Relaxed structures: NiAs on In2AsP(110)

The contact is strained to fit the semiconductor's face, in one or more orientations, and the learned potential PET-MAD chose the terminations. DFT then relaxed each cell, with the semiconductor's middle held.

A periodic cell with two interfaces (As50In36Ni40P19), relaxed in r2SCAN:
145
Lattice="4.2479 6.001 0 -8.4958 6.001 0 -3.9989 -1.5007 38.7782" pbc="T T T"
P -2.124 1.5 1.062
In -8.496 6.048 1.062
In -4.248 6.048 1.062
In 0 6.048 1.062
P -6.372 7.501 1.062
P -2.124 7.501 1.062
In -2.124 2.953 3.186
As -4.248 4.501 3.186
As 0 4.501 3.186
In -6.372 8.954 3.186
In -2.124 8.954 3.186
As -4.248 10.502 3.186
P -2.124 1.5 5.309
In -8.496 6.048 5.309
In -4.248 6.048 5.309
In 0 6.048 5.309
P -6.372 7.501 5.309
P -2.124 7.501 5.309
In -6.414 9.097 7.274
In -2.078 3.032 7.407
As -4.304 4.394 7.423
As -4.21 10.45 7.357
As 0.005 4.658 7.562
In -2.157 8.791 7.559
P -6.317 7.396 9.124
In -8.544 6.219 9.255
P -2.05 1.754 9.619
In -4.346 5.786 9.645
In 0.145 6.179 9.821
P -2.225 7.331 9.752
In -6.179 8.688 11.22
As -4.44 10.742 11.375
In -1.214 2.223 12.131
In -3.011 8.175 12.12
As -5.191 5.237 12.232
As 0.893 5.212 12.271
Ni -1.207 -0.223 13.234
Ni -7.316 4.563 13.244
Ni 1.002 3.048 13.322
Ni -5.395 7.338 13.353
Ni -5.177 3.157 13.471
Ni -1.004 4.605 13.548
Ni -3.287 5.828 13.517
Ni -3.294 1.284 13.559
As -1.258 6.875 14.146
As -3.011 3.569 14.165
As -7.626 6.809 14.154
As -5.243 9.578 14.276
As -6.449 3.776 15.338
As -2.035 0.588 15.362
As 0.059 3.668 15.406
As -4.326 6.728 15.393
Ni -4.256 4.442 16.238
Ni -0.009 5.975 16.197
Ni -2.11 2.92 16.331
Ni -6.405 5.976 16.34
Ni -2.162 7.483 16.312
Ni -8.493 7.425 16.362
Ni -4.269 8.941 16.389
Ni -6.361 10.415 16.428
As -4.256 2.191 17.252
As -8.478 5.184 17.31
As -2.144 5.219 17.251
As -6.386 8.179 17.32
As -5.281 5.174 18.348
As 0.975 5.25 18.348
As -1.074 2.188 18.396
As -3.182 8.182 18.393
Ni -5.319 2.943 19.342
Ni -1.098 4.457 19.325
Ni -9.568 5.933 19.34
Ni -3.205 1.45 19.353
Ni -7.416 4.443 19.358
Ni -3.203 5.946 19.364
Ni -5.319 7.439 19.36
Ni -7.453 8.958 19.352
As -3.204 3.696 20.289
As -1.136 6.742 20.35
As -5.299 9.681 20.307
As -7.407 6.671 20.36
As -2.105 0.661 21.394
As -6.376 3.687 21.442
As -0.041 3.687 21.375
As -4.265 6.713 21.449
Ni -2.159 2.923 22.316
Ni -4.229 4.405 22.342
Ni 0.005 5.914 22.288
Ni -6.411 10.408 22.333
Ni -8.519 7.492 22.368
Ni -4.281 9.009 22.376
Ni -6.345 5.915 22.471
Ni -2.16 7.462 22.511
As -2.09 5.182 23.302
As -4.198 2.081 23.356
As -8.515 5.265 23.396
As -6.374 8.155 23.354
As 1.097 5.108 24.382
As -1.31 2.361 24.509
As -5.054 4.975 24.486
As -3.506 8.412 24.582
Ni -5.517 2.645 25.172
Ni -3.066 6.201 25.183
Ni -7.563 8.899 25.275
Ni -1.105 4.625 25.405
Ni -7.237 4.843 25.37
Ni -9.565 6.065 25.419
Ni -5.578 7.141 25.379
Ni -3.386 1.243 25.552
P -7.716 6.945 26.244
P -1.216 6.693 26.397
In -3.311 3.729 26.545
In -5.17 9.671 26.557
P -6.174 5.889 27.239
P -2.332 0.238 27.256
In 0.266 4.248 27.469
In -6.003 1.546 28.889
As -8.285 2.989 28.972
As -3.942 3.21 29.13
In -1.957 1.504 29.417
In -6.019 7.338 29.424
As -8.21 8.819 29.581
In -8.278 4.437 31.239
P -1.859 6.152 31.209
In -3.915 4.601 31.356
In 0.189 4.636 31.436
P -10.372 5.944 31.412
P -6.135 5.87 31.462
In -6.123 1.452 33.469
In -1.875 1.452 33.469
As -8.247 3 33.469
As -3.999 3 33.469
In -6.123 7.453 33.469
As -8.247 9.001 33.469
In -8.247 4.547 35.593
In -3.999 4.547 35.593
In 0.249 4.547 35.593
P -10.371 6.001 35.593
P -6.123 6.001 35.593
P -1.875 6.001 35.593
In -6.123 1.452 37.716
In -1.875 1.452 37.716
As -8.247 3 37.716
As -3.999 3 37.716
In -6.123 7.453 37.716
As -8.247 9.001 37.716

A periodic cell with two interfaces (As36In26Ni30P14), relaxed in r2SCAN:
106
Lattice="0 6.001 0 -8.4958 0 0 2.8177 1.9961 41.4776" pbc="T T T"
P -6.372 1.5 1.062
P -2.124 1.5 1.062
In -4.248 6.048 1.062
In 0 6.048 1.062
In -6.372 2.953 3.186
In -2.124 2.953 3.186
As -4.248 4.501 3.186
As 0 4.501 3.186
P -6.372 1.5 5.309
P -2.124 1.5 5.309
In -4.248 6.048 5.309
In 0 6.048 5.309
In -6.385 2.975 7.414
As -4.236 4.48 7.415
In -2.117 2.939 7.458
As -0.017 4.517 7.451
P -6.345 1.435 9.469
In -4.202 6.031 9.52
P -2.152 1.547 9.64
In -0.039 6.111 9.559
In -6.337 2.924 11.509
As -0.022 4.398 11.545
As -4.255 4.538 11.665
In -2.167 2.899 11.896
In -4.647 5.803 13.932
P -6.318 2.172 14.008
In 0.445 4.66 14.07
P -2.062 2.19 14.407
Ni -4.314 2.087 15.3
Ni 0.171 2.252 15.35
Ni -5.893 3.994 15.408
Ni -6.742 6.378 15.393
Ni -2.615 6.326 15.466
Ni -1.547 4.013 15.583
As -3.669 4.306 16.354
As -0.531 6.105 16.412
As -6.295 2.175 16.728
As -6.321 5.198 17.448
As -3.519 1.214 17.459
As -0.601 3.118 17.501
Ni -2.774 3.22 18.491
Ni -1.39 1.168 18.601
Ni -4.226 5.2 18.564
Ni 0.071 5.178 18.562
Ni -5.634 1.171 18.736
Ni -6.995 3.206 18.716
As 0.724 1.175 19.724
As -4.862 3.206 19.747
As -2.079 5.171 19.66
As -2.106 2.216 20.633
As 0.745 4.226 20.708
As -4.873 6.143 20.705
Ni 0.029 2.192 21.742
Ni -4.177 2.191 21.813
Ni -1.397 4.197 21.786
Ni -2.784 6.195 21.805
Ni 1.466 6.193 21.808
Ni -5.601 4.194 21.852
As -6.309 2.158 22.888
As -0.691 6.24 22.895
As -3.487 4.2 22.976
As -0.693 3.176 23.837
As -3.497 1.192 23.94
As -6.272 5.197 23.894
Ni 1.436 3.172 24.869
Ni 0.079 5.212 24.875
Ni -2.788 3.174 25.02
Ni -5.648 7.201 25.031
Ni -1.351 7.179 25.039
Ni -4.174 5.228 25.098
As -4.931 3.219 26.133
As -2.009 5.123 26.105
As 0.741 7.209 26.153
As 0.782 4.178 26.869
As -1.95 2.115 27.184
As -5.083 6.312 27.248
Ni -2.961 6.019 28.016
Ni -4.037 2.332 28.133
Ni 0.346 2.387 28.215
Ni 1.188 5.999 28.182
Ni -5.732 4.102 28.285
Ni -1.238 4.269 28.262
P -3.48 4.197 29.191
In -0.969 6.675 29.533
P 0.753 4.179 29.592
In -6.06 1.808 29.668
In -3.583 4.899 31.706
As -5.673 6.54 31.931
In 0.734 4.933 32.089
As -1.445 6.408 32.057
P -3.57 3.56 33.971
In -5.617 2.045 34.063
In -1.472 2.098 34.062
P 0.722 3.424 34.114
In -3.554 4.949 36.168
In 0.694 4.949 36.168
As -5.678 6.497 36.168
As -1.43 6.497 36.168
In -5.678 2.043 38.292
In -1.43 2.043 38.292
P -3.554 3.497 38.292
P 0.694 3.497 38.292
In -3.554 4.949 40.416
In 0.694 4.949 40.416
As -5.678 6.497 40.416
As -1.43 6.497 40.416
